Relaxed structures from a DFT study of a single Cu adatom on Cu(111) with Pd in a quarter of its top layer

They can include metastable forms and reference structures, such as a clean host or a free molecule. Learned potentials proposed many of the starting structures, and made any amorphous part.

A clean slab (Cu60Pd4), relaxed in r2SCAN+rVV10 with the first 32 atoms held:
64
Lattice="10.0709 0 0 5.0354 8.7217 0 0 0 21.7" pbc="T T F"
Cu 1.259 0.727 2
Cu 3.777 0.727 2
Cu 6.294 0.727 2
Cu 8.812 0.727 2
Cu 2.518 2.907 2
Cu 5.035 2.907 2
Cu 7.553 2.907 2
Cu 10.071 2.907 2
Cu 3.777 5.088 2
Cu 6.294 5.088 2
Cu 8.812 5.088 2
Cu 11.33 5.088 2
Cu 5.035 7.268 2
Cu 7.553 7.268 2
Cu 10.071 7.268 2
Cu 12.589 7.268 2
Cu 2.518 1.454 4.056
Cu 5.035 1.454 4.056
Cu 7.553 1.454 4.056
Cu 10.071 1.454 4.056
Cu 3.777 3.634 4.056
Cu 6.294 3.634 4.056
Cu 8.812 3.634 4.056
Cu 11.33 3.634 4.056
Cu 5.035 5.814 4.056
Cu 7.553 5.814 4.056
Cu 10.071 5.814 4.056
Cu 12.589 5.814 4.056
Cu 6.294 7.995 4.056
Cu 8.812 7.995 4.056
Cu 11.33 7.995 4.056
Cu 13.848 7.995 4.056
Cu 3.777 2.18 6.108
Cu 6.294 2.184 6.096
Cu 8.812 2.18 6.108
Cu 11.33 2.184 6.096
Cu 5.039 4.359 6.096
Cu 7.55 4.359 6.096
Cu 10.074 4.359 6.096
Cu 12.585 4.359 6.096
Cu 6.294 6.541 6.108
Cu 8.812 6.545 6.096
Cu 11.33 6.541 6.108
Cu 13.848 6.545 6.096
Cu 7.556 8.72 6.096
Cu 10.068 8.72 6.096
Cu 12.592 8.72 6.096
Cu 15.103 8.72 6.096
Pd 1.259 0.727 8.236
Cu 3.777 0.726 8.158
Pd 6.294 0.727 8.236
Cu 8.812 0.726 8.158
Cu 2.517 2.908 8.158
Cu 5.037 2.908 8.158
Cu 7.552 2.908 8.158
Cu 10.072 2.908 8.158
Pd 3.777 5.088 8.236
Cu 6.294 5.086 8.158
Pd 8.812 5.088 8.236
Cu 11.33 5.086 8.158
Cu 5.034 7.269 8.158
Cu 7.554 7.269 8.158
Cu 10.07 7.269 8.158
Cu 12.59 7.269 8.158

A clean slab (Cu60Pd4), relaxed in PBEsol with the first 32 atoms held:
64
Lattice="10.08 0 0 5.04 8.7295 0 0 0 21.7195" pbc="T T F"
Cu 1.26 0.727 2.002
Cu 3.78 0.727 2.002
Cu 6.3 0.727 2.002
Cu 8.82 0.727 2.002
Cu 2.52 2.91 2.002
Cu 5.04 2.91 2.002
Cu 7.56 2.91 2.002
Cu 10.08 2.91 2.002
Cu 3.78 5.092 2.002
Cu 6.3 5.092 2.002
Cu 8.82 5.092 2.002
Cu 11.34 5.092 2.002
Cu 5.04 7.275 2.002
Cu 7.56 7.275 2.002
Cu 10.08 7.275 2.002
Cu 12.6 7.275 2.002
Cu 2.52 1.455 4.059
Cu 5.04 1.455 4.059
Cu 7.56 1.455 4.059
Cu 10.08 1.455 4.059
Cu 3.78 3.637 4.059
Cu 6.3 3.637 4.059
Cu 8.82 3.637 4.059
Cu 11.34 3.637 4.059
Cu 5.04 5.82 4.059
Cu 7.56 5.82 4.059
Cu 10.08 5.82 4.059
Cu 12.6 5.82 4.059
Cu 6.3 8.002 4.059
Cu 8.82 8.002 4.059
Cu 11.34 8.002 4.059
Cu 13.86 8.002 4.059
Cu 3.78 2.182 6.113
Cu 6.3 2.186 6.1
Cu 8.82 2.182 6.113
Cu 11.34 2.186 6.1
Cu 5.043 4.363 6.1
Cu 7.556 4.363 6.1
Cu 10.083 4.363 6.1
Cu 12.597 4.363 6.1
Cu 6.3 6.547 6.113
Cu 11.34 6.547 6.113
Cu 8.82 6.551 6.1
Cu 13.86 6.551 6.1
Cu 7.563 8.728 6.1
Cu 10.076 8.728 6.1
Cu 12.603 8.728 6.1
Cu 15.117 8.728 6.1
Pd 1.26 0.727 8.228
Cu 3.78 0.726 8.164
Pd 6.3 0.727 8.228
Cu 8.82 0.726 8.164
Cu 2.519 2.91 8.164
Cu 5.041 2.91 8.164
Cu 7.559 2.91 8.164
Cu 10.081 2.91 8.164
Pd 3.78 5.092 8.228
Cu 6.3 5.091 8.164
Pd 8.82 5.092 8.228
Cu 11.34 5.091 8.164
Cu 5.039 7.275 8.164
Cu 7.561 7.275 8.164
Cu 10.079 7.275 8.164
Cu 12.601 7.275 8.164

A clean slab (Cu60Pd4), relaxed in RPBE with the first 32 atoms held:
64
Lattice="10.3891 0 0 5.1946 8.9972 0 0 0 22.3857" pbc="T T F"
Cu 1.299 0.75 2.063
Cu 3.896 0.75 2.063
Cu 6.493 0.75 2.063
Cu 9.091 0.75 2.063
Cu 2.597 2.999 2.063
Cu 5.194 2.999 2.063
Cu 7.792 2.999 2.063
Cu 10.389 2.999 2.063
Cu 3.896 5.248 2.063
Cu 6.493 5.248 2.063
Cu 9.091 5.248 2.063
Cu 11.688 5.248 2.063
Cu 5.195 7.498 2.063
Cu 7.792 7.498 2.063
Cu 10.389 7.498 2.063
Cu 12.986 7.498 2.063
Cu 2.597 1.5 4.184
Cu 5.195 1.5 4.184
Cu 7.792 1.5 4.184
Cu 10.389 1.5 4.184
Cu 3.896 3.749 4.184
Cu 6.493 3.749 4.184
Cu 9.091 3.749 4.184
Cu 11.688 3.749 4.184
Cu 5.195 5.998 4.184
Cu 7.792 5.998 4.184
Cu 10.389 5.998 4.184
Cu 12.986 5.998 4.184
Cu 6.493 8.248 4.184
Cu 9.091 8.248 4.184
Cu 11.688 8.248 4.184
Cu 14.285 8.248 4.184
Cu 3.896 2.249 6.295
Cu 9.091 2.249 6.295
Cu 6.493 2.252 6.285
Cu 11.688 2.252 6.285
Cu 5.197 4.497 6.285
Cu 7.789 4.497 6.285
Cu 10.392 4.497 6.285
Cu 12.984 4.497 6.285
Cu 6.493 6.748 6.295
Cu 11.688 6.748 6.295
Cu 9.091 6.751 6.285
Cu 14.285 6.751 6.285
Cu 7.795 8.996 6.285
Cu 10.386 8.996 6.285
Cu 12.989 8.996 6.285
Cu 15.581 8.996 6.285
Cu 3.896 0.749 8.408
Cu 9.091 0.749 8.408
Cu 2.596 3 8.408
Cu 5.195 3 8.408
Cu 7.791 3 8.408
Cu 10.39 3 8.408
Cu 6.493 5.247 8.408
Cu 11.688 5.247 8.408
Cu 5.194 7.498 8.408
Cu 7.793 7.498 8.408
Cu 10.388 7.498 8.408
Cu 12.987 7.498 8.408
Pd 1.299 0.75 8.47
Pd 6.493 0.75 8.47
Pd 3.896 5.248 8.47
Pd 9.091 5.248 8.47
